Relaxed point defects in SiS2 (P-3m1)

Each is one defect in a periodic cell, named by the atoms that it adds and removes. Nearby atoms may have rearranged, and its site needn't be the most stable one. Unless it was free, the lattice is the bulk crystal's, which may come from another functional.

One interstitial H atom (HS36Si18, charge +1), loosely relaxed in r2SCAN+rVV10:
55
Lattice="9.8436 0 0 4.9218 8.5248 0 0 0 11.7876" pbc="T T T"
Si 8.125 2.831 0.037
Si 9.825 5.678 0.015
Si 8.188 8.512 0.014
Si 11.451 8.506 0.004
Si 14.718 8.461 0.037
S 3.254 1.916 1.287
S 6.501 1.881 1.326
S 4.898 4.721 1.278
S 8.176 4.722 1.327
S 11.49 4.7 1.287
S 13.083 7.53 1.327
S 6.538 7.559 1.327
S 9.819 7.563 1.327
S 9.735 1.827 1.41
H 9.14 1.487 2.583
S 1.659 0.957 4.569
S 4.933 0.953 4.568
S 8.233 0.967 4.556
S 3.295 3.798 4.569
S 6.578 3.801 4.57
S 9.86 3.801 4.568
S 4.939 6.64 4.57
S 8.217 6.64 4.576
S 11.493 6.639 4.567
Si 0.021 0.003 5.88
Si 3.29 0.002 5.884
Si 1.651 2.848 5.882
Si 4.93 2.848 5.877
Si 8.216 2.859 5.879
Si 3.29 5.687 5.875
Si 6.571 5.689 5.883
Si 9.85 5.69 5.883
Si 11.468 8.516 5.879
S 3.284 1.893 7.189
S 6.573 1.887 7.171
S 9.846 1.895 7.185
S 4.925 4.737 7.188
S 8.207 4.735 7.194
S 11.485 4.738 7.188
S 6.564 7.58 7.194
S 9.843 7.576 7.195
S 13.124 7.589 7.172
S 3.336 3.823 10.383
S 4.904 0.939 10.472
S 8.188 0.939 10.521
S 1.588 0.972 10.548
S 9.839 3.732 10.549
S 6.576 3.783 10.465
S 4.921 6.645 10.465
S 8.191 6.626 10.484
S 11.467 6.621 10.473
Si 1.8 2.933 11.664
Si 4.926 2.832 11.764
Si 6.551 5.677 11.786
Si 13.118 5.692 11.764

One interstitial H atom (HS36Si18, charge -1), loosely relaxed in r2SCAN+rVV10:
55
Lattice="9.8436 0 0 4.9218 8.5248 0 0 0 11.7876" pbc="T T T"
Si 4.922 2.819 0.002
Si 3.291 5.675 0.009
Si 6.585 5.673 0.009
Si 9.854 5.659 0.007
S 3.285 1.877 1.309
S 6.521 1.877 1.295
S 4.922 4.707 1.307
S 11.511 4.715 1.311
S 8.228 4.758 1.32
S 6.591 7.541 1.304
S 13.1 7.543 1.323
S 9.856 7.562 1.298
S 9.917 1.847 1.39
H 1.052 1.162 2.076
S 1.656 0.969 4.619
S 4.935 0.956 4.592
S 8.226 0.958 4.589
S 3.296 3.8 4.591
S 6.586 3.803 4.591
S 9.858 3.807 4.599
S 4.946 6.647 4.593
S 8.216 6.649 4.603
S 11.495 6.641 4.588
Si 0.007 0.007 5.912
Si 3.299 0.006 5.916
Si 6.574 0.004 5.898
Si 4.934 2.85 5.898
Si 1.653 2.859 5.917
Si 8.216 2.852 5.901
Si 3.291 5.692 5.897
Si 6.576 5.693 5.904
Si 9.858 5.693 5.91
S 3.294 1.899 7.219
S 6.575 1.899 7.205
S 9.842 1.9 7.219
S 4.934 4.741 7.205
S 8.205 4.741 7.215
S 11.496 4.741 7.222
S 6.564 7.584 7.219
S 9.856 7.579 7.22
S 13.135 7.578 7.211
S 6.555 3.786 10.448
S 1.685 0.95 10.491
S 4.931 0.929 10.474
S 8.216 0.887 10.47
S 3.295 3.777 10.483
S 9.919 3.792 10.48
S 4.913 6.622 10.48
S 8.237 6.621 10.478
S 11.49 6.616 10.489
Si 8.116 2.848 11.71
Si 1.665 2.841 11.782
Si 4.914 8.484 11.778
Si 8.22 8.507 11.785
Si 11.499 8.506 11.784

One interstitial H atom (HS36Si18, atomic moments summing to 0.5 μB), relaxed in r2SCAN+rVV10:
55
Lattice="9.8436 0 0 4.9218 8.5248 0 0 0 11.7876" pbc="T T T"
Si 1.704 2.827 0.016
Si 3.295 5.67 0.005
Si 9.861 5.658 0.014
Si 4.955 8.465 0.025
Si 8.238 8.494 0
Si 11.504 8.505 0.003
S 3.309 1.871 1.315
S 6.543 1.9 1.28
S 4.927 4.709 1.288
S 8.204 4.722 1.295
S 11.506 4.709 1.32
S 6.601 7.529 1.317
S 9.861 7.555 1.315
S 13.126 7.553 1.326
S 9.925 1.848 1.396
H 0.824 1.341 2.445
S 1.661 0.962 4.595
S 4.943 0.953 4.58
S 8.228 0.956 4.58
S 3.3 3.798 4.581
S 6.586 3.799 4.58
S 9.865 3.799 4.584
S 4.946 6.642 4.581
S 8.226 6.642 4.584
S 11.503 6.639 4.581
Si 0.008 0.001 5.899
Si 6.577 0.001 5.891
Si 4.938 2.846 5.887
Si 8.218 2.848 5.892
Si 1.656 2.856 5.9
Si 3.297 5.688 5.889
Si 6.578 5.688 5.889
Si 9.861 5.69 5.895
Si 8.237 8.518 5.9
S 3.292 1.888 7.197
S 6.575 1.891 7.197
S 9.852 1.895 7.202
S 4.932 4.736 7.196
S 8.213 4.736 7.2
S 11.495 4.736 7.206
S 6.575 7.581 7.198
S 9.86 7.573 7.209
S 13.136 7.576 7.202
S 6.52 3.806 10.392
S 1.681 0.932 10.513
S 4.945 0.926 10.471
S 8.25 0.923 10.508
S 9.895 3.747 10.517
S 3.286 3.772 10.469
S 4.925 6.629 10.473
S 8.24 6.611 10.475
S 11.503 6.609 10.489
Si 8.052 2.901 11.656
Si 4.915 2.82 11.77
Si 6.577 5.68 11.779

One interstitial O atom (OS36Si18), loosely relaxed in r2SCAN+rVV10:
55
Lattice="9.8436 0 0 4.9218 8.5248 0 0 0 11.7876" pbc="T T T"
Si 4.998 2.878 0.022
Si 8.263 2.854 0.028
Si 6.607 5.725 0.031
Si 0.205 0.121 0.148
S 11.488 4.732 1.245
S 9.831 7.583 1.246
S 3.358 1.937 1.258
S 6.617 1.883 1.333
S 10.016 2.066 1.313
S 4.948 4.777 1.331
S 8.246 4.755 1.292
S 6.78 7.635 1.326
S 12.718 7.327 1.443
O 14.062 8.163 1.541
S 1.638 0.948 4.6
S 4.919 0.946 4.602
S 8.198 0.942 4.597
S 3.277 3.791 4.601
S 6.558 3.789 4.597
S 9.84 3.792 4.604
S 4.913 6.631 4.596
S 8.202 6.628 4.604
S 11.467 6.624 4.621
Si 4.914 2.838 5.907
Si 8.193 2.837 5.906
Si 11.474 2.837 5.909
Si 6.553 5.679 5.905
Si 9.83 5.676 5.924
Si 13.115 5.678 5.916
Si 8.192 8.52 5.91
Si 11.474 8.521 5.916
Si 14.754 8.519 5.905
S 3.268 1.887 7.218
S 6.552 1.888 7.219
S 9.826 1.882 7.215
S 4.911 4.73 7.218
S 8.183 4.723 7.221
S 11.471 4.721 7.225
S 6.543 7.567 7.216
S 9.823 7.574 7.225
S 13.11 7.569 7.223
S 4.998 0.989 10.436
S 3.364 3.832 10.429
S 9.861 3.794 10.413
S 8.217 6.637 10.412
S 11.48 6.624 10.396
S 1.699 0.98 10.45
S 6.607 3.814 10.507
S 8.304 0.903 10.629
S 4.937 6.742 10.631
Si 3.357 0.021 11.723
Si 1.708 2.902 11.718
Si 3.277 5.663 11.746
Si 9.854 5.686 11.694
Si 11.464 8.515 11.752

One interstitial O atom (OS36Si18, charge +2), loosely relaxed in r2SCAN+rVV10:
55
Lattice="9.8436 0 0 4.9218 8.5248 0 0 0 11.7876" pbc="T T T"
Si 3.31 0.015 0.035
Si 11.521 8.477 0.069
Si 4.892 8.444 0.183
S 11.399 4.574 1.216
S 4.956 4.707 1.22
S 8.153 4.883 1.153
S 3.343 1.934 1.286
S 13.081 7.357 1.349
S 6.591 7.562 1.335
S 9.858 7.563 1.326
O 9.684 1.082 1.53
S 6.603 1.71 1.618
S 8.707 2.301 1.671
S 4.932 0.947 4.608
S 8.226 0.947 4.607
S 1.661 0.954 4.6
S 3.303 3.792 4.597
S 6.588 3.788 4.594
S 9.866 3.796 4.609
S 4.946 6.636 4.59
S 8.224 6.635 4.602
S 11.5 6.634 4.594
Si 3.291 -0.001 5.914
Si 1.659 2.84 5.912
Si 4.935 2.839 5.907
Si 8.219 2.841 5.914
Si 3.297 5.686 5.896
Si 6.578 5.688 5.899
Si 9.859 5.691 5.91
Si 4.945 8.52 5.91
Si 11.49 8.518 5.911
S 3.29 1.89 7.225
S 6.572 1.886 7.213
S 9.852 1.887 7.218
S 4.936 4.735 7.206
S 8.208 4.734 7.213
S 11.497 4.735 7.213
S 6.571 7.574 7.22
S 9.853 7.575 7.222
S 13.135 7.573 7.209
S 3.411 3.837 10.296
S 9.945 3.851 10.307
S 6.577 3.795 10.357
S 4.948 6.722 10.445
S 8.229 6.736 10.401
S 11.52 6.662 10.436
S 5.005 0.971 10.525
S 8.258 0.942 10.605
S 1.588 1.017 10.614
Si 8.292 3.052 11.407
Si 1.889 2.96 11.552
Si 4.953 2.871 11.717
Si 3.318 5.677 11.696
Si 9.852 5.75 11.695
Si 6.569 5.789 11.705

One interstitial O atom (OS36Si18, charge +1, atomic moments summing to 0.7 μB), loosely relaxed in r2SCAN+rVV10:
55
Lattice="9.8436 0 0 4.9218 8.5248 0 0 0 11.7876" pbc="T T T"
Si 9.854 5.636 0.042
Si 11.502 8.498 0.035
O 10.418 1.548 0.909
S 6.577 7.539 1.246
S 3.286 1.851 1.258
S 6.413 1.91 1.318
S 11.462 4.622 1.319
S 4.895 4.729 1.26
S 8.11 4.81 1.332
S 9.857 7.532 1.327
S 13.179 7.634 1.312
S 9.13 2.182 1.729
S 1.635 0.985 4.601
S 4.929 0.976 4.606
S 8.201 0.974 4.63
S 3.289 3.82 4.601
S 6.573 3.818 4.605
S 9.847 3.828 4.622
S 4.93 6.664 4.605
S 8.211 6.666 4.607
S 11.491 6.663 4.61
Si 3.283 0.029 5.909
Si 6.554 0.022 5.929
Si 9.846 0.024 5.922
Si 4.923 2.868 5.91
Si 8.203 2.871 5.928
Si 11.489 2.871 5.917
Si 6.564 5.711 5.911
Si 9.846 5.717 5.923
Si 13.126 5.71 5.912
S 3.28 1.914 7.218
S 6.555 1.917 7.229
S 9.844 1.917 7.227
S 4.919 4.757 7.217
S 8.198 4.761 7.227
S 11.481 4.758 7.227
S 6.562 7.598 7.218
S 9.837 7.6 7.229
S 13.119 7.597 7.229
S 1.754 0.876 10.357
S 3.275 3.781 10.418
S 6.535 3.789 10.406
S 4.913 6.617 10.409
S 4.988 0.901 10.451
S 8.262 0.963 10.542
S 8.257 6.566 10.458
S 11.504 6.594 10.509
S 9.829 3.698 10.568
Si 1.72 2.74 11.699
Si 4.869 2.827 11.73
Si 8.051 2.882 11.731
Si 6.534 5.686 11.727
Si 5.043 8.482 11.664
Si 8.265 8.465 11.739
Si 3.276 5.665 11.782

One interstitial N atom (NS36Si18, charge +1), loosely relaxed in r2SCAN+rVV10:
55
Lattice="9.8436 0 0 4.9218 8.5248 0 0 0 11.7876" pbc="T T T"
Si 8.03 2.628 0.042
Si 6.399 5.572 0.016
Si 9.663 5.554 0.014
Si 8.015 8.41 0.015
Si 11.279 8.39 0.005
Si 14.508 8.454 0.046
N 9.264 1.547 1.005
S 3.056 1.825 1.254
S 6.334 1.756 1.329
S 11.323 4.547 1.256
S 4.748 4.619 1.29
S 8.059 4.579 1.326
S 12.904 7.423 1.332
S 6.369 7.511 1.328
S 9.653 7.45 1.325
S 9.731 1.823 2.503
S 8.486 1.127 4.368
S 6.743 3.923 4.539
S 5.116 6.745 4.539
S 5.109 1.036 4.596
S 1.918 1.064 4.586
S 3.467 3.91 4.565
S 10.066 3.997 4.583
S 8.395 6.759 4.623
S 11.642 6.774 4.594
Si 0.233 0.125 5.803
Si 8.415 3.006 5.8
Si 3.456 0.118 5.943
Si 1.847 2.976 5.893
Si 5.109 2.966 5.864
Si 3.469 5.805 5.861
Si 6.744 5.803 5.88
Si 10.02 5.798 5.938
Si 6.618 0.047 5.958
S 6.788 1.988 7.106
S 10.012 2.007 7.117
S 13.304 7.745 7.105
S 3.48 2.024 7.217
S 8.361 4.818 7.197
S 5.103 4.854 7.176
S 11.683 4.862 7.213
S 6.7 7.694 7.199
S 9.985 7.67 7.278
S 3.237 3.751 10.359
S 4.737 0.833 10.479
S 7.977 0.799 10.455
S 1.439 0.877 10.51
S 9.694 3.629 10.507
S 6.455 3.666 10.493
S 8.033 6.52 10.493
S 11.307 6.503 10.481
S 4.775 6.576 10.495
Si 1.667 2.842 11.54
Si 4.796 2.731 11.766
Si 12.981 5.605 11.768

One interstitial N atom (NS36Si18, charge +3), loosely relaxed in r2SCAN+rVV10:
55
Lattice="9.8436 0 0 4.9218 8.5248 0 0 0 11.7876" pbc="T T T"
Si 6.449 0.043 0.055
Si 3.186 0.058 0.07
Si 9.748 0.043 0.226
S 8.098 4.736 1.246
S 3.145 1.99 1.309
S 6.457 1.996 1.282
S 11.355 4.721 1.28
S 4.817 4.783 1.267
N 9.642 1.53 1.374
S 6.492 7.59 1.402
S 9.739 7.625 1.356
S 12.975 7.566 1.388
S 8.965 2.118 2.581
S 8.437 0.917 4.317
S 1.841 0.872 4.524
S 3.431 3.728 4.512
S 6.722 3.736 4.515
S 10.035 3.753 4.542
S 5.082 6.563 4.511
S 5.083 0.865 4.57
S 8.357 6.573 4.581
S 11.588 6.61 4.566
Si 1.822 2.768 5.84
Si 5.054 2.785 5.833
Si 8.353 2.813 5.823
Si 3.417 5.613 5.812
Si 6.7 5.611 5.85
Si 5.169 8.419 5.817
Si 9.967 5.649 5.899
Si 8.333 8.458 5.887
Si 11.443 8.373 5.991
S 6.731 1.808 7.101
S 9.966 1.797 7.078
S 5.046 4.67 7.138
S 11.609 4.674 7.143
S 13.259 7.567 7.061
S 3.413 1.828 7.173
S 8.335 4.639 7.165
S 6.683 7.497 7.183
S 9.915 7.49 7.282
S 6.391 3.923 10.345
S 3.226 3.901 10.366
S 4.835 1.019 10.513
S 9.751 3.815 10.49
S 8.102 6.721 10.496
S 11.397 6.711 10.489
S 4.817 6.786 10.524
S 1.482 1.024 10.628
S 8.163 1.018 10.605
Si 7.926 3.018 11.554
Si 11.552 2.997 11.632
Si 4.789 2.931 11.743
Si 6.436 5.788 11.764
Si 9.743 5.762 11.784
Si 13.031 5.767 11.777

One interstitial N atom (NS36Si18, charge +2, atomic moments summing to 0.7 μB), loosely relaxed in r2SCAN+rVV10:
55
Lattice="9.8436 0 0 4.9218 8.5248 0 0 0 11.7876" pbc="T T T"
Si 8.038 2.67 0.044
Si 6.412 5.584 0.013
Si 9.688 5.573 0.029
Si 8.042 8.423 0.027
Si 11.302 8.406 0.022
Si 14.548 8.449 0.045
N 9.333 1.589 1.069
S 3.078 1.839 1.264
S 6.371 1.78 1.337
S 4.774 4.638 1.297
S 8.078 4.59 1.339
S 11.348 4.573 1.267
S 6.388 7.523 1.339
S 9.677 7.465 1.339
S 12.943 7.451 1.339
S 9.786 1.874 2.538
S 8.482 1.127 4.285
S 3.442 3.892 4.539
S 6.72 3.906 4.525
S 5.089 6.728 4.527
S 1.888 1.041 4.559
S 5.098 1.01 4.605
S 10.04 3.976 4.556
S 8.374 6.741 4.611
S 11.617 6.77 4.602
Si 0.211 0.101 5.786
Si 5.081 2.951 5.849
Si 8.386 2.993 5.782
Si 3.444 5.781 5.848
Si 3.437 0.084 5.937
Si 1.828 2.961 5.867
Si 6.715 5.781 5.872
Si 9.986 5.791 5.932
Si 6.548 0.003 6.019
S 6.77 1.97 7.092
S 9.983 1.986 7.08
S 13.282 7.734 7.093
S 3.438 1.995 7.194
S 5.073 4.834 7.171
S 8.339 4.796 7.185
S 11.641 4.836 7.194
S 6.674 7.678 7.187
S 9.936 7.638 7.314
S 3.253 3.762 10.354
S 8.023 0.831 10.492
S 1.449 0.89 10.526
S 4.762 0.854 10.494
S 9.71 3.633 10.526
S 6.471 3.687 10.488
S 8.053 6.53 10.509
S 11.336 6.522 10.495
S 4.797 6.585 10.49
Si 1.695 2.861 11.551
Si 4.815 2.757 11.767
Si 13.009 5.616 11.77

One interstitial Ni atom (NiS36Si18, charge +2, atomic moments summing to 1.8 μB), relaxed in r2SCAN+rVV10:
55
Lattice="9.8436 0 0 4.9218 8.5248 0 0 0 11.7876" pbc="T T T"
Si 6.569 0.05 0.027
Si 3.34 0.05 0.022
Si 1.715 2.866 0.022
Si 4.952 2.859 0.02
Si 8.195 2.862 0.031
Si 3.329 5.663 0.028
Si 6.577 5.665 0.032
Si 9.876 5.701 0.089
S 3.311 1.91 1.339
S 6.579 1.91 1.343
S 9.869 1.85 1.333
S 4.945 4.74 1.343
S 6.541 7.616 1.334
S 13.181 7.608 1.339
S 8.208 4.736 1.36
S 11.527 4.735 1.359
S 9.865 7.612 1.36
Ni 0.004 0.001 2.944
S 1.592 0.918 4.549
S 4.907 0.914 4.527
S 3.245 3.791 4.527
S 6.564 3.789 4.527
S 9.827 3.786 4.545
S 8.193 6.616 4.545
S 11.461 6.616 4.548
S 8.231 0.909 4.553
S 4.903 6.675 4.554
Si 4.896 2.824 5.798
Si 8.194 2.861 5.856
Si 11.444 2.863 5.859
Si 6.577 5.663 5.857
Si 9.82 5.667 5.868
Si 13.057 5.659 5.865
Si 8.203 8.476 5.86
Si 11.431 8.476 5.865
Si 14.738 8.508 6
S 3.234 1.864 7.114
S 6.547 1.867 7.111
S 4.892 4.733 7.112
S 9.813 1.901 7.201
S 8.175 4.717 7.179
S 11.452 4.715 7.185
S 6.554 7.543 7.2
S 13.075 7.545 7.2
S 9.813 7.555 7.185
S 1.697 0.98 10.474
S 4.959 0.971 10.491
S 8.218 0.982 10.474
S 3.32 3.81 10.49
S 6.597 3.809 10.496
S 4.96 6.625 10.474
S 9.879 3.793 10.563
S 8.225 6.659 10.564
S 11.538 6.662 10.562
Si 0.034 0.018 11.675

One interstitial Ni atom (NiS36Si18, charge +4), loosely relaxed in r2SCAN+rVV10:
55
Lattice="9.8436 0 0 4.9218 8.5248 0 0 0 11.7876" pbc="T T T"
Si 3.369 0.084 0.073
Si 6.538 0.085 0.09
Si 1.751 2.88 0.082
Si 4.947 2.858 0.064
Si 8.147 2.864 0.121
Si 3.335 5.628 0.101
Si 6.551 5.629 0.124
Si 9.872 5.706 0.213
S 9.858 1.791 1.432
S 3.311 1.912 1.395
S 6.555 1.911 1.414
S 4.931 4.721 1.415
S 6.477 7.641 1.437
S 8.191 4.731 1.46
S 11.527 4.733 1.455
S 9.857 7.623 1.452
S 13.21 7.63 1.455
Ni 0.004 0.002 2.946
S 1.565 0.898 4.43
S 4.916 0.9 4.435
S 3.245 3.794 4.431
S 6.58 3.793 4.425
S 8.298 0.887 4.451
S 9.841 3.807 4.467
S 8.218 6.615 4.473
S 11.46 6.614 4.496
S 4.917 6.736 4.458
Si 4.9 2.819 5.672
Si 8.224 2.899 5.76
Si 11.435 2.899 5.783
Si 13.019 5.644 5.809
Si 6.628 5.659 5.766
Si 9.823 5.664 5.825
Si 8.234 8.44 5.799
Si 11.398 8.44 5.821
Si 14.745 8.507 5.975
S 3.221 1.847 6.992
S 6.571 1.85 6.98
S 4.896 4.753 6.981
S 9.817 1.924 7.119
S 8.179 4.712 7.126
S 11.456 4.713 7.144
S 6.576 7.527 7.122
S 13.073 7.54 7.132
S 9.814 7.548 7.153
S 1.699 0.987 10.542
S 4.955 0.975 10.524
S 3.315 3.812 10.533
S 8.196 0.998 10.552
S 6.593 3.812 10.552
S 4.955 6.603 10.554
S 9.877 3.772 10.692
S 8.203 6.676 10.693
S 11.549 6.679 10.681
Si 0.027 0.019 11.702

One interstitial Ni atom (NiS36Si18, charge +1, atomic moments summing to 0.8 μB), relaxed in r2SCAN+rVV10:
55
Lattice="9.8436 0 0 4.9218 8.5248 0 0 0 11.7876" pbc="T T T"
Si 4.906 2.833 0.021
Si 8.191 2.893 0.024
Si 11.469 2.885 0.046
Si 6.598 5.645 0.023
Si 9.848 5.687 0.036
Si 13.111 5.663 0.034
Si 8.23 8.493 0.043
Si 11.462 8.524 0.03
S 3.237 1.868 1.325
S 6.558 1.888 1.314
S 4.916 4.73 1.316
S 8.193 4.731 1.328
S 9.761 2.167 1.449
S 11.489 4.745 1.353
S 6.743 7.369 1.446
S 13.015 7.508 1.389
S 9.853 7.578 1.355
Ni 0.098 0.061 1.639
S 1.638 0.946 4.58
S 4.93 0.949 4.583
S 8.212 0.95 4.593
S 3.286 3.794 4.581
S 6.573 3.795 4.582
S 9.851 3.805 4.601
S 4.929 6.638 4.592
S 8.22 6.629 4.601
S 11.489 6.632 4.602
Si 4.924 2.843 5.884
Si 8.204 2.851 5.9
Si 11.485 2.853 5.894
Si 6.572 5.678 5.899
Si 9.847 5.684 5.92
Si 13.121 5.679 5.901
Si 4.922 8.524 5.905
Si 8.214 8.518 5.894
Si 11.48 8.522 5.902
S 3.273 1.888 7.191
S 6.558 1.891 7.2
S 9.842 1.893 7.204
S 4.918 4.73 7.199
S 8.196 4.73 7.221
S 11.485 4.73 7.22
S 6.562 7.573 7.204
S 9.841 7.578 7.219
S 13.122 7.573 7.209
S 1.693 0.981 10.43
S 8.153 1.001 10.406
S 4.94 6.56 10.404
S 4.915 0.943 10.5
S 3.273 3.789 10.501
S 6.559 3.788 10.478
S 9.851 3.815 10.495
S 8.226 6.627 10.497
S 11.494 6.639 10.513
Si 14.756 8.519 11.27

One interstitial Ni atom (NiS36Si18, charge +3, atomic moments summing to 1 μB), relaxed in r2SCAN+rVV10:
55
Lattice="9.8436 0 0 4.9218 8.5248 0 0 0 11.7876" pbc="T T T"
Si 3.376 0.077 0.031
Si 1.758 2.886 0.036
Si 4.978 2.876 0.038
Si 6.573 0.105 0.056
Si 8.211 2.884 0.064
Si 3.377 5.645 0.068
Si 6.601 5.671 0.065
Si 9.902 5.719 0.151
S 9.884 1.846 1.361
S 3.333 1.921 1.355
S 6.594 1.932 1.376
S 4.972 4.743 1.379
S 11.558 4.744 1.402
S 8.23 4.751 1.401
S 6.545 7.629 1.362
S 9.886 7.637 1.401
S 13.229 7.638 1.432
Ni 0.004 0 2.944
S 1.543 0.887 4.456
S 4.887 0.888 4.486
S 8.227 0.897 4.526
S 3.214 3.782 4.485
S 6.542 3.775 4.486
S 9.8 3.782 4.509
S 8.178 6.594 4.512
S 11.439 6.605 4.532
S 4.888 6.68 4.527
Si 4.87 2.807 5.736
Si 8.171 2.855 5.823
Si 11.396 2.881 5.82
Si 6.561 5.641 5.824
Si 9.794 5.65 5.85
Si 8.2 8.42 5.831
Si 13.014 5.64 5.851
Si 11.396 8.449 5.857
Si 14.711 8.489 5.999
S 3.18 1.827 7.034
S 6.515 1.85 7.071
S 4.863 4.711 7.068
S 9.792 1.894 7.169
S 8.15 4.699 7.156
S 11.425 4.698 7.172
S 6.539 7.522 7.169
S 9.789 7.534 7.176
S 13.051 7.529 7.185
S 1.72 0.997 10.49
S 4.983 0.992 10.499
S 8.233 1.003 10.506
S 3.347 3.828 10.503
S 6.622 3.826 10.519
S 4.98 6.632 10.505
S 9.908 3.815 10.607
S 8.257 6.675 10.605
S 11.592 6.699 10.641
Si 0.061 0.036 11.676
